Relaxed structures: amorphous Co66Al17Hf17

A learned potential made each cell by melting and quenching, and DFT then relaxed it at 0 K.

A cell of the glass, with its volume free (Al17Co65Hf17), relaxed in r2SCAN:
99
Lattice="10.9114 0 0 0 10.9114 0 0 0 10.9114" pbc="T T T"
Co 3.191 0.793 0.042
Co 0.921 3.805 0.023
Co 5.074 8.181 0.031
Co 0.689 8.61 0.177
Co 3.106 3.034 0.414
Al 9.332 7.399 0.548
Co 7.392 9.025 0.659
Hf 9.69 10.503 0.798
Co 1.136 1.632 0.863
Co 5.464 1.969 1.027
Co 2.457 5.43 0.965
Co 4.755 6.163 1.041
Co 8.043 1.722 1.056
Co 10.476 4.962 1.39
Co 2.638 7.945 1.41
Co 1.76 10.364 1.445
Hf 7.852 4.297 1.499
Co 4.182 10.038 1.646
Co 10.135 2.586 1.725
Co 4.236 4.033 2.071
Al 7.002 7.077 2.144
Hf 6.686 0.046 2.418
Al 0.844 6.674 2.521
Co 0.12 9.017 2.487
Al 1.687 3.705 2.585
Co 4.721 8.051 2.6
Hf 3.548 1.374 2.662
Co 8.787 8.616 2.846
Co 9.267 6.289 2.859
Co 3.225 6.143 3.085
Al 5.995 2.915 3.332
Co 5.537 5.523 3.281
Co 9.127 10.867 3.334
Hf 0.463 0.993 3.411
Al 8.495 2.211 3.632
Al 10.27 4.296 3.811
Co 6.469 8.85 3.79
Hf 2.376 9.28 3.849
Co 7.835 4.674 4.061
Co 4.801 10.35 4.289
Co 7.416 6.998 4.766
Co 10.883 9.655 4.785
Hf 3.785 3.887 4.865
Co 2.659 1.244 4.971
Co 7.045 0.363 5.077
Co 1.073 2.937 5.117
Al 1.923 5.992 5.135
Hf 10.197 7.201 5.061
Hf 4.526 7.392 5.095
Al 8.435 9.329 5.12
Co 5.031 1.57 5.243
Co 5.999 5.083 5.485
Co 6.981 2.778 5.666
Al 9.538 0.729 5.76
Co 9.275 3.174 5.768
Co 8.368 5.372 6.303
Co 1.892 8.252 6.266
Co 6.234 9.054 6.318
Co 3.83 10.296 6.284
Al 10.865 4.857 6.466
Hf 1.412 10.9 6.723
Co 2.088 3.915 6.964
Co 3.879 5.693 6.996
Co 8.397 7.706 6.958
Co 10.341 9.076 7.012
Co 6.189 6.714 7.08
Al 3.522 2.055 7.235
Co 0.085 2.37 7.345
Co 8.134 10.122 7.351
Hf 5.915 0.549 7.543
Co 8.226 1.928 7.66
Co 1.676 6.322 7.675
Hf 5.987 3.879 7.8
Co 9.126 4.053 8.038
Hf 4.067 8.381 8.049
Co 10.197 6.637 8.116
Al 9.984 0.228 8.355
Co 7.911 5.996 8.58
Co 3.354 0.023 8.666
Al 1.232 8.508 8.666
Co 0.455 4.329 8.777
Hf 7.111 8.433 9.091
Co 1.783 2.174 9.153
Hf 3.087 4.562 9.236
Co 5.257 6.286 9.239
Co 9.742 8.938 9.419
Co 4.481 2.125 9.499
Co 7.983 0.054 9.683
Co 6.79 2.026 9.852
Co 7.62 4.05 9.853
Al 1.084 10.863 9.927
Hf 9.781 2.428 10.037
Co 3.065 7.046 10.132
Co 9.538 5.206 10.234
Al 0.762 6.293 10.269
Co 3.032 9.387 10.42
Hf 5.515 10.696 10.448
Al 5.408 4.133 10.733
Co 7.022 6.295 10.79

A cell of the glass, with its volume free (Al17Co67Hf17), relaxed in r2SCAN:
101
Lattice="10.9409 0 0 0 10.9409 0 0 0 10.9409" pbc="T T T"
Co 6.589 1.429 0.168
Co 10.444 8.959 0.175
Hf 6.624 4.13 0.323
Co 4.367 1.114 0.491
Hf 1.618 0.165 0.839
Co 3.884 3.394 0.992
Co 7.911 8.208 0.967
Co 9.209 4.129 1.153
Co 5.091 7.129 1.255
Co 0.291 5.242 1.398
Hf 8.233 10.587 1.365
Co 1.67 8.535 1.463
Co 3.992 9.758 1.541
Al 1.546 3.038 1.642
Co 10.304 1.619 1.658
Al 2.74 5.841 1.684
Co 10.376 7.438 1.78
Co 7.934 2.063 2.124
Al 7.258 6.375 2.116
Co 5.845 0.251 2.229
Co 4.992 5.034 2.312
Al 5.656 2.557 2.537
Co 10.823 9.886 2.454
Al 6.165 8.84 2.615
Al 3.524 0.991 2.743
Co 7.433 4.221 2.917
Co 9.556 5.677 3.034
Co 3.639 7.898 3.006
Co 3.404 3.369 3.409
Co 2.219 9.933 3.363
Co 9.498 0.44 3.595
Hf 1.096 7.328 3.738
Hf 8.919 8.327 3.697
Hf 1.072 1.528 3.91
Hf 9.568 3.209 3.879
Al 1.222 4.462 3.9
Co 5.602 6.734 4.005
Co 3.444 5.615 4.244
Co 4.51 9.971 4.162
Co 4.829 1.554 4.559
Al 5.635 4.189 4.6
Co 7.756 5.913 4.553
Hf 7.068 10.929 4.574
Co 7.346 2.447 4.855
Al 0.179 10.014 4.876
Co 10.258 5.619 5.192
Co 6.783 8.395 5.155
Co 2.982 0.465 5.418
Co 2.228 8.997 5.507
Co 9.595 1.241 5.762
Co 2.903 3.156 5.773
Co 0.12 3.482 6.004
Hf 4.367 7.942 6.045
Co 9.083 9.716 6.004
Co 0.162 7.81 6.057
Al 8.789 7.215 6.313
Co 4.594 5.217 6.423
Hf 1.898 5.731 6.396
Co 5.158 10.642 6.421
Hf 8.092 4.244 6.522
Al 1.12 1.406 6.703
Hf 5.447 2.418 6.81
Co 6.486 6.496 6.775
Co 7.675 0.963 7.167
Co 0.635 9.89 7.247
Co 10.452 5.216 7.554
Hf 7.097 9.207 7.609
Al 3.006 10.243 7.605
Co 2.189 7.986 7.795
Co 3.276 1.65 7.931
Co 9.642 10.56 8.088
Hf 9.836 2.316 8.295
Co 1.205 3.444 8.287
Co 4.129 6.528 8.339
Al 3.467 4.105 8.365
Al 6.039 4.79 8.542
Co 8.168 6.464 8.489
Co 4.746 8.853 8.523
Hf 10.479 7.768 8.57
Al 5.479 0.35 8.852
Co 7.15 2.534 8.91
Co 1.213 0.767 9.001
Co 1.831 5.982 8.956
Co 8.474 4.427 9.393
Co 7.868 0.318 9.51
Co 1.176 9.495 9.642
Co 4.922 2.694 9.696
Co 10.72 4.802 9.864
Co 8.517 9.071 9.875
Co 3.374 10.773 9.921
Hf 6.323 7.275 9.969
Co 2.633 2.279 10.127
Al 10.175 0.284 10.333
Co 4.3 5.41 10.503
Hf 3.318 8.1 10.468
Co 0.274 2.591 10.567
Co 2.032 4.457 10.657
Co 8.77 2.281 10.788
Co 0.863 6.934 10.831
Al 9.119 6.412 10.864
Co 5.847 9.753 10.878

A cell of the glass, with its volume free (Al17Co65Hf17), relaxed in r2SCAN:
99
Lattice="10.9099 0 0 0 10.9099 0 0 0 10.9099" pbc="T T T"
Co 9.455 10.906 0.269
Al 10.244 4.699 0.639
Co 7.326 5.498 0.584
Al 1.847 5.752 0.566
Co 5.786 3.121 0.676
Co 9.051 7.003 0.659
Hf 3.116 10.301 0.879
Hf 4.492 6.996 1.023
Hf 0.133 8.675 1.004
Co 3.738 4.295 1.237
Co 8.156 9.234 1.231
Co 5.728 9.527 1.305
Co 0.755 0.342 1.545
Co 9.899 1.903 1.573
Al 8.022 3.381 1.655
Hf 1.44 3.01 1.86
Hf 6.927 0.745 1.991
Co 2.353 8.03 2.041
Co 6.867 7.368 2.131
Al 4.203 1.862 2.243
Co 0.094 6.323 2.202
Co 8.619 5.666 2.548
Al 6.021 4.985 2.652
Co 9.216 7.946 2.978
Co 10.186 3.896 3.117
Hf 9.682 10.631 3.132
Al 4.374 8.841 3.246
Hf 2.407 5.802 3.329
Co 6.994 9.415 3.401
Co 4.019 3.942 3.654
Hf 2.089 10.891 3.728
Co 4.898 0.211 3.842
Co 8.628 2.157 3.833
Co 0.174 1.78 3.869
Hf 0.666 8.174 4.044
Co 4.817 6.612 4.078
Al 6.052 2.538 4.197
Co 8.067 4.319 4.327
Co 10.148 5.798 4.449
Co 1.658 3.609 4.572
Hf 7.353 6.973 4.624
Co 7.288 0.502 4.779
Al 3.542 1.958 5.082
Co 6.026 4.798 5.299
Al 8.541 9.471 5.323
Co 0.245 10.231 5.422
Al 3.274 7.815 5.521
Co 10.487 3.656 5.708
Al 3.666 5.171 5.844
Co 9.911 7.646 5.776
Hf 5.64 9.418 5.826
Co 1.291 1.595 5.902
Co 1.123 6.05 5.899
Hf 9.527 1.176 6.158
Co 7.456 2.863 6.191
Co 5.529 1.094 6.335
Co 3.04 10.448 6.292
Co 4.811 3.232 6.72
Hf 8.526 5.228 6.844
Co 5.563 6.8 6.77
Co 2.012 3.808 6.915
Co 7.887 7.906 7.06
Hf 1.18 8.517 7.334
Co 9.801 9.628 7.393
Co 7.555 10.393 7.492
Co 2.721 6.548 7.622
Co 0.775 0.215 7.736
Co 3.892 8.689 7.81
Co 5.916 4.777 7.869
Co 9.979 6.992 7.893
Hf 2.99 1.714 7.97
Co 0.32 2.484 8.029
Co 9.074 3.039 8.026
Al 0.392 5.004 8.146
Co 7.197 1.634 8.155
Al 5.21 10.857 8.403
Co 6.266 8.593 8.454
Co 9.411 0.564 8.909
Co 7.274 6.412 8.945
Co 5.316 2.668 9.09
Hf 3.339 4.673 9.084
Co 4.756 6.906 9.084
Co 2.754 10.348 9.114
Co 9.29 5.375 9.473
Hf 8.948 8.614 9.554
Co 0.488 9.745 9.629
Al 7.463 3.845 9.676
Al 2.476 7.96 9.947
Co 0.256 6.833 10.005
Co 1.23 3.608 10.076
Co 4.704 9.194 10.106
Al 0.838 1.168 10.172
Co 7.01 10.295 10.198
Co 9.772 2.665 10.267
Co 5.479 5.122 10.342
Co 7.628 1.615 10.506
Co 5.226 0.795 10.725
Al 3.347 2.31 10.719
Co 6.664 7.806 10.717

A cell of the glass, with its volume free (Al17Co67Hf17), relaxed in r2SCAN:
101
Lattice="10.9713 0 0 0 10.9713 0 0 0 10.9713" pbc="T T T"
Al 4.36 1.655 0.036
Hf 9.152 1.269 0.243
Al 5.915 3.809 0.485
Co 0.104 6.443 0.527
Co 8.577 9.822 0.711
Co 4.147 5.733 0.825
Co 1.495 0.101 0.893
Al 6.223 10.658 0.871
Co 2.397 7.28 1.015
Co 6.18 6.57 1.223
Co 8.624 7.351 1.181
Al 4.648 8.404 1.246
Hf 0.104 8.89 1.206
Al 0.476 2.211 1.433
Co 7.902 5.147 1.421
Co 3.863 10.775 1.4
Co 3.767 3.6 1.504
Co 9.898 4.057 1.656
Co 7.585 2.702 1.827
Hf 1.542 4.776 1.997
Co 6.988 8.723 2.169
Co 5.373 1.713 2.255
Co 2.708 1.599 2.414
Co 5.777 4.424 2.781
Al 10.823 0.101 2.977
Al 3.826 6.331 3.147
Co 1.393 7.145 3.114
Co 9.1 8.904 3.115
Hf 2.66 9.398 3.061
Co 5.321 9.885 3.103
Hf 7.839 0.297 3.153
Co 9.571 2.296 3.189
Hf 10.011 6.373 3.197
Co 8.199 4.234 3.571
Co 1.064 2.742 3.67
Hf 6.856 6.67 3.74
Co 6.675 2.466 4.06
Hf 3.76 3.39 4.175
Al 4.848 0.686 4.579
Co 10.502 4.207 4.592
Al 2.078 0.731 4.669
Co 1.744 5.188 4.748
Co 4.789 8.287 4.72
Al 0.379 8.747 4.824
Co 7.048 9.174 4.751
Co 10.514 1.227 5.143
Co 6.17 4.462 5.14
Co 2.491 7.407 5.182
Co 9.387 10.138 5.186
Co 8.913 7.778 5.316
Co 8.604 5.456 5.497
Co 4.306 5.823 5.463
Co 7.238 0.39 5.688
Co 2.994 9.748 5.802
Hf 8.61 2.774 5.888
Co 10.95 6.516 5.951
Hf 1.358 2.909 6.213
Co 6.469 7.137 6.296
Co 5.972 2.175 6.351
Co 3.464 1.074 6.722
Hf 5.378 9.914 6.896
Co 4.037 7.753 6.982
Al 4.171 3.534 7.143
Co 10.644 4.517 7.131
Co 7.963 9.129 7.105
Hf 0.823 10.82 7.119
Co 8.989 0.263 7.176
Co 6.964 4.649 7.163
Co 1.527 8.169 7.296
Co 10.255 8.642 7.254
Hf 2.268 5.665 7.527
Al 8.619 6.621 7.564
Co 5.071 5.806 7.831
Al 10.254 2.14 8.163
Co 7.772 1.909 8.386
Co 8.798 4.222 8.436
Co 3.047 9.523 8.37
Al 5.292 1.33 8.516
Co 6.355 8.108 8.489
Co 2.053 3.088 8.631
Co 10.865 6.342 8.6
Co 6.12 3.527 8.974
Al 2.701 0.756 9.235
Co 9.78 10.743 9.211
Al 7.306 10.47 9.31
Hf 4.013 7.4 9.629
Co 0.857 9.928 9.599
Al 3.979 4.329 9.698
Co 1.322 7.696 9.712
Hf 9.266 8.263 9.733
Hf 6.783 5.91 9.78
Co 4.834 10.275 9.832
Co 0.546 1.289 10.015
Hf 0.037 3.981 10.133
Co 2.041 5.503 10.265
Co 9.202 5.71 10.376
Co 6.669 1.611 10.588
Co 8.162 3.57 10.559
Co 6.671 8.437 10.745
Co 2.748 9.369 10.896
Co 2.269 2.733 10.966
